Relaxed surfaces of GaP (P63/mmc)

Miller indices refer to the conventional cell with roughly a = 3.6 Å, c = 6.0 Å. A slab's termination, or an adsorbate's site, needn't be the most stable one. Unless it was free, the lattice is the bulk crystal's, which may come from another functional.

A (20-21) slab (28 Ga and 28 P atoms), relaxed in r2SCAN with the first 22 atoms held:
56
Lattice="7.1877 0 0 1.7969 12.485 0 0 0 24.4894" pbc="T T F"
P 3.594 0.429 10.612
P 7.188 0.429 10.612
Ga 1.797 5.079 10.738
Ga 5.391 5.079 10.738
P 3.594 9.728 10.863
P 7.188 9.728 10.863
Ga 1.797 8.006 11.491
Ga 5.391 8.006 11.491
P 3.594 6.284 12.119
P 7.188 6.284 12.119
Ga 1.797 10.933 12.245
Ga 5.391 10.933 12.245
P 1.797 3.098 12.37
P 5.391 3.098 12.37
Ga 3.594 1.376 12.998
Ga 7.188 1.376 12.998
P 3.594 12.138 13.626
P 7.188 12.138 13.626
Ga 3.594 4.303 13.752
Ga 7.188 4.303 13.752
P 1.797 8.952 13.877
P 5.391 8.952 13.877
P 4.306 11.244 6.936
P 7.676 11.475 7.104
Ga 0.699 0.085 7.246
P 2.297 8.016 7.337
P 1.59 2.183 7.527
Ga 6.939 3.351 7.97
Ga 4.02 0.043 8.148
P 4.776 2.655 8.146
Ga 3.775 6.415 8.075
Ga 7.599 7.463 8.456
Ga 3.797 9.591 8.49
P 5.397 7.871 8.793
P 3.721 4.335 9.145
P 7.26 5.229 9.206
Ga 8.126 11.109 9.296
Ga 1.805 1.69 9.888
Ga 5.395 1.856 10.339
Ga 7.183 7.525 14.151
Ga 3.586 7.692 14.602
Ga 6.249 10.758 15.193
P 5.318 4.152 15.283
P 1.67 5.046 15.344
P 7.181 1.51 15.696
Ga 4.979 1.918 16.034
Ga 3.391 12.275 15.999
P 7.802 6.726 16.344
Ga 1.371 9.339 16.341
Ga 1.616 2.966 16.415
Ga 5.64 6.031 16.519
P 3.801 7.199 16.962
P 3.093 1.366 17.152
Ga 4.692 9.297 17.244
P 6.7 10.392 17.386
P 2.882 10.623 17.553

A (20-21) slab (14 Ga and 14 P atoms), relaxed in r2SCAN with the first 9 atoms held:
28
Lattice="3.5938 0 0 1.7969 12.485 0 0 0 24.3638" pbc="T T F"
Ga 1.797 2.151 10.738
P 3.594 0.429 11.366
Ga 1.797 5.079 11.491
P 3.594 9.728 11.617
Ga 1.797 8.006 12.245
P 3.594 6.284 12.873
Ga 1.797 10.933 12.998
P 1.797 3.098 13.124
Ga 3.594 1.376 13.752
P 2.688 3.804 6.392
Ga 0.905 2.696 7.413
Ga 1.809 11.182 7.682
P 1.776 0.097 7.922
P 2.07 8.937 7.882
Ga 3.013 5.123 8.365
Ga 3.908 8.683 9.351
P 1.238 6.236 9.45
P 3.615 3.124 9.589
Ga 3.591 11.831 10.258
P 3.474 12.054 14.286
P 1.764 8.789 14.79
Ga 3.494 7.273 15.092
Ga 2.706 10.747 16.202
P 0.814 2.1 16.332
Ga 1.243 4.395 16.335
P 3.072 5.699 16.789
Ga 2.604 0.857 16.998
P 4.528 11.158 17.675

A (11-21) slab (28 Ga and 28 P atoms), relaxed in r2SCAN with the first 22 atoms held:
56
Lattice="7.033 0 0 1.5236 11.164 0 0 0 25.9971" pbc="T T F"
P 5.577 3.909 10.846
P 2.823 9.491 10.846
Ga 1.68 0.829 11.276
Ga 5.958 6.411 11.276
P 2.061 3.331 11.707
P 6.339 8.913 11.707
Ga 4.278 2.111 12.137
Ga 1.524 7.693 12.137
P 6.496 0.892 12.568
P 3.741 6.474 12.568
Ga 6.877 3.394 12.999
Ga 4.122 8.976 12.999
P 2.979 0.313 13.429
P 7.257 5.895 13.429
Ga 2.442 4.676 13.86
Ga 6.72 10.258 13.86
P 4.659 3.456 14.29
P 1.905 9.038 14.29
Ga 0.762 0.376 14.721
Ga 5.04 5.958 14.721
P 1.143 2.878 15.152
P 5.421 8.46 15.152
P 4.377 10.451 6.664
P 7.734 8.5 7.205
Ga 2.138 10.266 7.193
P 7.408 4.125 7.352
P 3.571 3.246 7.848
Ga 2.552 1.246 7.853
Ga 6.823 6.244 7.997
Ga 5.662 9.192 8.261
P 0.195 1.058 8.5
Ga 5.78 3.046 8.619
P 4.664 7.033 8.705
Ga 2.455 8.05 8.912
Ga 1.807 4.002 9.305
P 1.234 6.347 9.992
P 5.831 10.415 10.247
Ga 3.738 5.395 10.396
Ga 8.044 10.938 10.366
Ga 2.954 1.432 15.631
Ga 7.261 6.974 15.601
P 5.168 1.954 15.75
P 2.732 6.022 16.005
Ga 2.159 8.367 16.692
Ga 1.51 4.319 17.085
P 6.335 5.336 17.293
Ga 5.218 9.323 17.379
P 2.247 0.148 17.497
Ga 5.336 3.177 17.736
Ga 4.175 6.125 18
P 7.427 9.124 18.149
Ga 8.447 11.123 18.144
P 3.591 8.244 18.645
Ga 1.828 2.103 18.804
P 3.264 3.869 18.792
P 6.622 1.918 19.333

A (10-11) slab (12 Ga and 12 P atoms), relaxed in r2SCAN with the first 10 atoms held:
24
Lattice="3.5938 0 0 1.7969 6.7996 0 0 0 29.3901" pbc="T T F"
P 1.797 6.244 11.351
Ga 1.797 3.95 12.504
P 1.797 1.657 13.657
Ga 1.797 6.638 13.888
P 3.594 4.819 14.119
Ga 3.594 2.526 15.272
P 3.594 0.232 16.425
Ga 3.594 5.213 16.655
P 1.797 3.395 16.886
Ga 1.797 1.101 18.039
P 1.726 2.94 6.641
Ga 1.758 5.124 7.324
P 3.558 6.392 7.943
Ga 3.52 2.548 8.011
Ga 3.584 5.379 10.085
P 3.499 2.886 10.343
Ga 1.688 1.502 11.191
Ga 1.177 3.993 19.37
P 3.68 0.737 19.576
P 2.822 5.548 19.754
P 1.396 3.082 21.602
Ga 3.14 1.551 21.804
Ga 2.605 5.436 22.168
P 4.467 6.521 23.206

A (10-11) slab (36 Ga and 36 P atoms), relaxed in r2SCAN with the first 33 atoms held:
72
Lattice="7.033 0 0 -2.7547 10.4237 0 0 0 30.543" pbc="T T F"
P 5.577 3.333 11.351
P 4.659 6.807 11.351
P 3.741 10.282 11.351
Ga 3.36 2.747 12.504
Ga 2.442 6.221 12.504
Ga 1.524 9.696 12.504
P 1.143 2.161 13.657
P 0.225 5.635 13.657
P -0.694 9.11 13.657
Ga 5.958 3.433 13.888
Ga 5.04 6.908 13.888
Ga 4.122 10.382 13.888
P 4.659 1.231 14.119
P 3.741 4.706 14.119
P 2.823 8.18 14.119
Ga 2.442 0.645 15.272
Ga 1.524 4.12 15.272
Ga 0.605 7.594 15.272
P 0.225 0.059 16.425
P -0.694 3.534 16.425
P -1.612 7.008 16.425
Ga 5.04 1.332 16.655
Ga 4.122 4.807 16.655
Ga 3.204 8.281 16.655
P 2.823 2.605 16.886
P 1.905 6.079 16.886
P 0.986 9.554 16.886
Ga 0.605 2.019 18.039
Ga -0.313 5.493 18.039
Ga -1.231 8.968 18.039
P 5.421 1.433 19.192
P 4.503 4.907 19.192
P 3.585 8.382 19.192
P 1.317 8.863 6.85
P 2.871 2.302 6.95
Ga 5.074 2.956 7.273
Ga 3.272 9.625 7.603
P -0.39 4.792 7.882
Ga 2.827 0.135 7.971
P 6.613 1.414 8.003
P 3.428 5.7 8.019
Ga 0.07 7.158 8.009
P -1.641 8.849 8.076
Ga 1.849 3.949 8.281
Ga 4.971 4.997 9.694
Ga 2.814 7.077 9.722
Ga 5.395 1.426 10.003
P 0.623 7.329 10.418
Ga -1.698 8.828 10.411
P 3.264 0.392 10.507
P 1.893 3.592 10.624
Ga 1.224 1.476 11.307
Ga 0.28 5.124 11.314
Ga 2.207 6.11 19.266
Ga 1.404 9.789 19.424
P 1.861 0.559 19.679
P 1.462 3.873 19.825
P 0.033 7.362 19.777
Ga 3.728 2.934 20.034
Ga 4.804 6.753 20.471
Ga -2.401 9.676 20.955
Ga 5.828 1.286 21.747
P 1.469 9.756 21.893
Ga 2.561 1 22.101
Ga 0.879 3.813 22.059
Ga 0.192 7.658 22.235
P 4.23 2.866 22.407
P 3.819 6.825 22.582
Ga 5.18 4.99 22.93
P -1.909 8.56 22.992
P 0.64 1.75 23.143
P 0.341 5.575 23.417
